Relaxed structures from a DFT study of an O vacancy near the interface of amorphous HfO2 on amorphous InGaZn4O7

They can include metastable forms and reference structures, such as a clean host or a free molecule. Learned potentials proposed many of the starting structures, and made any amorphous part.

A periodic cell (Ga11Hf40In11O156Zn44), relaxed in HSE06:
262
Lattice="11 0 0 0 11 0 0 0 26.5684" pbc="T T T"
O 4.41 8.567 0.091
O 2.929 6.437 0.625
O 10.922 7.108 0.57
In 1.542 2.534 0.808
O 9.711 9.516 0.916
O 6.736 8.989 0.964
Zn 0.14 10.812 1.102
Zn 7.304 7.123 1.152
O 6.156 5.537 1.338
Zn 5.868 1.785 1.419
O 1.214 4.467 1.403
Zn 2.862 8.362 1.385
O 1.866 9.971 1.401
O 5.147 10.971 1.509
In 7.964 10.522 1.579
O 10.89 1.611 2.015
Zn 4.41 6.047 1.968
Zn 3.309 0.066 2.138
Zn 10.15 7.92 2.2
O 7.833 1.443 2.284
O 2.641 1.882 2.449
O 5.449 3.195 2.649
Zn 5.506 9.178 2.55
O 8.908 4.131 2.708
Zn 6.935 4.37 2.715
Ga 9.317 2.37 2.759
O 8.413 7.251 2.811
O 4.195 7.822 2.858
Zn 1.456 5.172 3.143
O 3.439 5.427 3.59
O 7.035 9.978 3.6
Zn 0.992 1.864 3.706
In 3.744 3.227 3.73
O 0.117 6.51 3.664
O 10.261 9.18 3.932
O 3.98 10.589 4.001
In 9.044 5.711 4.141
Zn 5.769 0.259 4.41
O 1.727 3.55 4.401
Zn 8.204 8.684 4.439
O 9.968 1.886 4.501
O 7.096 4.889 4.64
Ga 3.601 7.049 4.601
O 2.183 8.367 4.596
Zn 10.137 10.954 4.733
Ga 0.401 7.956 4.78
O 1.288 0.325 5.093
O 4.995 2.093 5.066
Ga 2.74 10.043 5.174
Zn 6.36 3.377 5.501
O 8.282 7.204 5.685
O 5.051 7.408 5.675
Zn 1.056 4.699 5.885
O 10.053 4.971 5.868
Zn 9.575 3.072 6.096
Zn 6.522 6.163 6.085
O 8.904 10.431 6.127
O 2.397 6.099 6.252
O 6.01 10.867 6.396
O 0.09 7.939 6.584
Ga 1.197 1.358 6.652
O 7.775 2.434 6.741
Zn 4.677 1.323 6.797
Zn 5.358 8.99 6.759
O 0.486 3.008 6.914
O 5.369 4.537 6.905
O 3.3 9.519 6.888
Ga 7.687 0.524 6.952
In 9.469 6.578 7.331
O 2.857 1.139 7.418
Zn 10.193 9.578 7.371
Zn 3.713 5.321 7.498
Zn 2.001 7.678 7.553
O 0.127 0.307 7.718
O 7.649 5.537 8.005
In 6.59 3.683 8.436
O 6.341 8.352 8.36
O 5.249 2.048 8.521
Ga 2.675 10.474 8.485
Zn 0.654 3.905 8.713
O 10.694 5.592 8.734
O 7.701 0.276 8.759
O 3.5 6.912 8.839
O 9.395 8.406 8.752
O 1.47 9.106 8.849
O 2.62 4.17 8.915
Zn 3.33 2.377 9.229
Ga 0.266 0.935 9.452
Zn 4.641 8.363 9.491
Zn 5.751 0.554 9.628
In 6.759 6.481 9.618
O 4.203 10.264 9.612
O 2.065 0.794 9.844
O 10.706 2.606 9.809
In 7.707 9.36 9.81
O 5.368 4.927 10.046
In 10.934 8.955 10.287
Zn 8.267 1.371 10.439
O 7.377 3.143 10.41
O 10.132 10.891 10.39
In 3.321 5.542 10.458
Ga 10.291 5.941 10.465
O 8.447 6.136 10.884
O 6.107 8.022 10.86
O 6.919 0.004 11.1
O 4.091 2.112 11.058
O 0.521 7.152 11.077
Zn 5.582 3.381 11.381
O 8.948 8.884 11.489
In 3.346 0.004 11.552
Zn 8.444 4.286 11.633
O 10.446 4.574 11.708
Zn 10.776 2.643 11.769
O 1.606 9.849 11.949
O 3.719 7.02 11.963
O 2.346 4.649 12.106
Zn 2.055 7.996 12.166
Zn 9.441 10.634 12.247
O 9.092 1.616 12.296
Zn 2.76 2.699 12.399
Zn 8.322 7.403 12.552
Ga 5.183 7.975 12.564
O 4.736 9.762 12.592
Zn 6.387 10.806 12.95
O 1.042 1.858 12.956
Zn 0.578 5.469 13.072
O 5.164 4.034 13.195
O 6.553 7.048 13.415
O 3.746 0.946 13.476
O 8.195 4.116 13.554
Zn 3.487 5.073 13.698
Zn 1.059 10.875 13.699
O 6.549 1.632 13.795
O 1.416 7.138 13.775
Ga 8.274 2.289 13.862
O 9.557 6.669 13.901
O 10.213 9.978 13.883
Zn 6.512 5.108 13.989
Zn 10.759 8.127 14.342
O 7.188 9.607 14.288
O 2.968 3.196 14.397
O 10.936 4.275 14.614
Zn 4.092 10.268 14.617
Hf 4.819 2.239 14.701
O 4.526 8.205 14.719
O 2.205 9.737 14.91
Hf 1.137 2.7 14.978
O 9.291 1.533 15.185
Hf 9.29 5.249 15.353
Hf 2.588 7.724 15.43
Hf 8.757 10.353 15.382
O 3.106 5.768 15.484
Hf 6.529 7.866 15.516
O 0.967 0.861 15.569
O 7.292 5.924 15.615
O 4.789 0.695 16.038
O 5.104 3.774 16.075
O 8.478 8.376 16.133
O 8.149 3.769 16.216
O 0.653 7.956 16.161
O 7.547 0.455 16.583
O 10.261 10.019 16.628
O 1.839 3.331 16.77
Hf 1.32 10.29 16.861
O 5.421 6.575 17.021
O 5.883 9.112 16.999
O 9.836 6.045 17.125
Hf 8.723 2.093 17.235
Hf 3.414 4.619 17.165
O 2.923 8.759 17.205
Hf 6.617 4.735 17.405
Hf 10.096 8.065 17.463
Hf 5.864 0.076 17.686
O 10.24 3.505 17.882
O 1.938 0.737 18.037
Hf 4.517 7.931 18.178
O 10.143 1.055 18.313
O 7.259 2.889 18.367
O 3.014 6.24 18.369
Hf 0.905 2.34 18.489
O 4.935 4.293 18.533
O 0.358 9.389 18.628
O 7.739 5.859 18.793
O 8.783 8.657 18.97
O 4.783 9.847 18.99
O 7.52 0.328 19.061
O 2.447 3.77 19.087
Hf 9.663 5.071 19.139
O 5.04 1.444 19.181
O 0.308 6.85 19.369
Hf 9.38 10.64 19.597
O 5.641 7.372 19.847
Hf 4.182 3.144 20.052
Hf 1.876 5.627 20.058
O 8.778 3.606 20.323
O 0.207 4.392 20.305
Hf 7.7 7.569 20.265
Hf 7.288 2.002 20.393
Hf 1.083 8.734 20.356
O 0.734 1.846 20.452
O 2.429 10.259 20.607
Hf 4.375 10.936 20.575
O 2.727 7.504 20.79
O 9.072 1.157 20.904
O 5.88 3.409 21.047
O 9.034 6.329 21.025
O 10.91 10.31 21.039
O 3.367 1.622 21.237
O 3.428 4.817 21.298
O 8.383 9.512 21.335
O 6.183 0.477 21.422
Hf 10.231 2.815 21.473
Hf 4.747 7.339 21.701
Hf 1.603 0.67 21.888
O 4.761 9.38 21.879
O 0.031 8.035 22.081
O 6.762 7.921 22.152
O 1.248 5.855 22.341
O 7.634 2.462 22.655
O 5.893 5.834 22.694
Hf 10.082 6.187 22.74
Hf 6.657 9.964 22.653
O 1.311 3.04 22.799
Hf 9.935 9.893 22.828
O 10.05 4.181 22.925
O 10.784 1.01 22.982
Hf 6.248 3.903 22.991
Hf 2.596 4.442 23.139
O 1.639 9.72 23.064
O 3.675 7.323 23.4
Hf 1.665 7.686 23.404
O 4.353 3.383 23.543
O 8.272 10.765 23.638
O 8.979 7.95 23.667
O 2.374 0.954 23.827
Hf 7.104 7.033 24.156
O 5.667 0.582 24.271
O 6.165 8.874 24.492
Hf 7.673 1.48 24.594
Hf 0.362 2.373 24.56
Zn 8.888 4.385 24.629
O 0.095 6.814 24.567
O 2.457 5.662 24.777
O 10.721 9.7 24.776
Hf 4.025 1.82 24.896
O 6.825 3.374 24.922
O 9.389 2.298 25.04
Hf 1.815 10.396 25.039
O 5.613 6.081 25.292
O 2.17 8.391 25.261
O 2.3 2.943 25.451
O 0.002 4.167 25.534
Hf 3.909 7.093 25.471
Hf 9.878 8.112 25.686
O 3.633 10.99 25.812
O 8.129 7.208 25.959
O 0.758 0.907 26.061
Hf 5.559 10.152 26.067
O 7.244 0.406 26.321
Zn 5.816 4.355 26.316
Hf 1.053 5.643 26.319
O 4.851 2.64 26.509

A periodic cell (Ga11Hf40In11O156Zn44, charge +1, net moment 1 μB), relaxed in HSE06:
262
Lattice="11 0 0 0 11 0 0 0 26.5684" pbc="T T T"
O 4.418 8.548 0.068
O 2.924 6.394 0.644
O 10.932 7.083 0.557
In 1.487 2.49 0.892
O 6.765 8.964 0.924
O 9.719 9.476 0.896
Zn 7.353 7.104 1.126
Zn 0.165 10.741 1.15
O 6.192 5.54 1.329
Zn 5.915 1.769 1.405
O 1.167 4.443 1.423
Zn 2.898 8.322 1.423
O 1.905 9.929 1.394
O 5.16 10.957 1.493
In 7.985 10.497 1.576
Zn 4.44 5.999 1.984
O 10.876 1.552 2.051
Zn 3.329 0.034 2.163
Zn 10.17 7.878 2.204
O 7.829 1.417 2.293
O 2.643 1.841 2.482
O 5.389 3.218 2.549
Zn 5.54 9.136 2.538
O 8.898 4.099 2.706
Zn 6.919 4.338 2.718
Ga 9.308 2.341 2.795
O 8.427 7.229 2.796
O 4.228 7.787 2.855
Zn 1.463 5.159 3.158
O 3.444 5.405 3.591
O 7.053 9.948 3.576
Zn 0.992 1.84 3.749
In 3.753 3.207 3.739
O 0.121 6.499 3.655
O 10.276 9.168 3.917
O 3.998 10.562 4.007
In 9.04 5.69 4.138
Zn 5.791 0.229 4.402
O 1.733 3.534 4.405
O 9.971 1.867 4.525
Zn 8.227 8.678 4.451
O 7.086 4.871 4.627
Ga 3.602 7.02 4.619
O 2.195 8.35 4.576
Ga 0.412 7.943 4.775
Zn 10.153 10.93 4.751
O 5.03 2.081 5.036
O 1.292 0.298 5.104
Ga 2.751 10.021 5.178
Zn 6.385 3.362 5.526
O 8.289 7.183 5.673
O 5.061 7.393 5.674
Zn 1.063 4.69 5.891
O 10.059 4.959 5.862
Zn 9.585 3.063 6.12
Zn 6.526 6.147 6.087
O 8.901 10.393 6.12
O 2.412 6.093 6.237
O 6.019 10.856 6.383
O 0.099 7.927 6.577
Ga 1.202 1.347 6.66
O 7.786 2.417 6.742
Zn 5.369 8.979 6.749
Zn 4.689 1.317 6.777
Ga 7.698 0.505 6.948
O 0.498 3.003 6.917
O 5.367 4.519 6.901
O 3.305 9.494 6.889
In 9.472 6.57 7.328
O 2.869 1.121 7.402
Zn 10.21 9.565 7.379
Zn 3.713 5.309 7.501
Zn 2.003 7.675 7.553
O 0.104 0.315 7.711
O 7.643 5.53 7.993
In 6.58 3.678 8.445
O 6.349 8.347 8.353
O 5.248 2.037 8.51
Ga 2.678 10.467 8.48
Zn 0.655 3.9 8.72
O 10.693 5.585 8.732
O 7.703 0.268 8.755
O 3.491 6.909 8.843
O 9.401 8.393 8.751
O 1.455 9.112 8.833
O 2.623 4.165 8.906
Zn 3.332 2.371 9.221
Ga 0.258 0.933 9.448
Zn 4.642 8.364 9.465
Zn 5.751 0.544 9.618
In 6.757 6.476 9.609
O 4.2 10.26 9.606
O 2.06 0.792 9.829
O 10.701 2.605 9.809
In 7.713 9.355 9.801
O 5.361 4.924 10.039
In 10.939 8.955 10.295
Zn 8.26 1.372 10.435
O 7.368 3.141 10.412
O 10.127 10.887 10.388
In 3.312 5.535 10.457
Ga 10.286 5.941 10.461
O 6.084 8.012 10.848
O 8.44 6.138 10.879
O 4.082 2.111 11.054
O 0.523 7.147 11.076
O 6.915 10.998 11.093
Zn 5.573 3.378 11.381
In 3.335 0.006 11.543
O 8.941 8.881 11.486
Zn 8.435 4.289 11.633
O 10.432 4.577 11.71
Zn 10.768 2.647 11.767
O 1.601 9.84 11.94
O 3.711 6.969 12.024
O 2.319 4.642 12.092
Zn 2.056 7.989 12.172
Zn 9.42 10.638 12.237
O 9.083 1.622 12.292
Zn 2.752 2.704 12.396
Zn 8.31 7.402 12.547
Ga 5.174 7.974 12.543
O 4.715 9.756 12.585
Zn 6.364 10.813 12.938
O 1.034 1.86 12.959
Zn 0.562 5.478 13.07
O 5.152 4.041 13.188
O 6.537 7.061 13.415
O 3.739 0.952 13.472
O 8.184 4.128 13.558
Zn 3.48 5.114 13.661
Zn 1.044 10.886 13.69
O 6.537 1.64 13.786
O 1.392 7.15 13.782
Ga 8.261 2.3 13.853
O 9.541 6.682 13.905
O 10.197 9.996 13.877
Zn 6.5 5.118 13.982
Zn 10.739 8.146 14.334
O 7.162 9.623 14.284
O 2.961 3.217 14.395
O 10.924 4.29 14.623
Zn 4.074 10.277 14.613
Hf 4.807 2.253 14.689
O 4.501 8.227 14.743
O 2.181 9.754 14.911
Hf 1.131 2.717 14.97
O 9.27 1.55 15.186
Hf 9.278 5.267 15.356
Hf 2.562 7.741 15.431
Hf 8.733 10.378 15.366
O 3.093 5.785 15.468
Hf 6.506 7.881 15.504
O 0.952 0.883 15.576
O 7.277 5.937 15.612
O 4.773 0.712 16.038
O 5.1 3.791 16.068
O 8.455 8.398 16.124
O 8.142 3.787 16.227
O 0.627 7.987 16.168
O 7.526 0.476 16.58
O 10.232 10.05 16.616
O 1.823 3.342 16.776
Hf 1.292 10.312 16.854
O 5.406 6.586 17.017
O 5.866 9.127 16.993
Hf 3.395 4.634 17.137
O 9.815 6.071 17.138
Hf 8.708 2.105 17.236
O 2.891 8.78 17.218
Hf 6.594 4.75 17.386
Hf 10.055 8.101 17.445
Hf 5.847 0.087 17.67
O 10.225 3.526 17.911
O 1.92 0.746 18.05
Hf 4.495 7.948 18.162
O 10.14 1.078 18.314
O 7.254 2.92 18.377
O 2.994 6.251 18.351
Hf 0.894 2.35 18.491
O 4.909 4.303 18.518
O 0.296 9.432 18.636
O 7.712 5.891 18.798
O 8.741 8.696 18.96
O 4.794 9.849 18.999
O 7.529 0.371 19.055
O 2.417 3.787 19.1
Hf 9.637 5.087 19.144
O 5.001 1.454 19.162
O 0.333 6.894 19.385
Hf 9.384 10.666 19.599
O 5.598 7.364 19.839
Hf 4.163 3.156 20.023
Hf 1.873 5.656 20.042
Hf 7.662 7.573 20.21
O 0.174 4.447 20.349
Hf 1.075 8.749 20.332
Hf 7.294 2.024 20.379
O 8.756 3.646 20.355
O 0.728 1.9 20.482
O 2.421 10.276 20.578
Hf 4.36 10.954 20.56
O 2.731 7.527 20.791
O 9.089 1.211 20.907
O 5.868 3.43 21.019
O 9.039 6.398 20.98
O 10.925 10.342 21.045
O 3.355 1.639 21.262
O 3.432 4.835 21.292
O 8.391 9.577 21.348
O 6.172 0.493 21.386
Hf 10.221 2.876 21.508
Hf 4.738 7.382 21.692
Hf 1.595 0.666 21.867
O 4.739 9.406 21.896
O 6.749 7.968 22.114
O 0.052 8.099 22.086
O 1.234 5.888 22.334
Hf 6.662 10.011 22.625
O 7.557 2.427 22.677
O 5.993 5.84 22.686
Hf 10.064 6.284 22.701
Hf 9.918 9.938 22.822
O 1.212 3.138 22.866
O 9.837 4.302 22.933
O 10.798 1.002 22.984
Hf 6.199 3.894 22.951
Hf 2.574 4.49 23.11
O 1.767 9.727 23.077
O 3.672 7.237 23.399
Hf 1.675 7.707 23.396
O 4.348 3.4 23.575
O 8.979 7.99 23.65
O 8.265 10.807 23.655
O 2.281 1.013 23.866
Hf 7.072 7.09 24.129
O 5.68 0.608 24.247
O 6.207 8.902 24.473
Hf 7.657 1.488 24.609
Hf 0.454 2.247 24.602
O 0.085 6.794 24.557
O 10.764 9.665 24.74
Zn 9.109 4.163 24.778
O 2.443 5.6 24.802
Hf 4.017 1.821 24.914
O 7.155 3.682 24.862
O 9.465 2.124 25.038
Hf 1.845 10.355 25.061
O 5.622 6.114 25.273
O 2.173 8.347 25.267
O 10.981 4.099 25.545
Hf 3.887 7.048 25.493
O 2.341 2.89 25.597
Hf 9.891 8.097 25.675
O 3.66 10.981 25.783
O 8.179 7.075 25.903
O 0.791 0.824 26.117
Hf 5.574 10.141 26.072
O 7.257 0.395 26.32
O 5.145 2.618 26.335
Zn 5.961 4.408 26.288
Hf 1.051 5.604 26.341
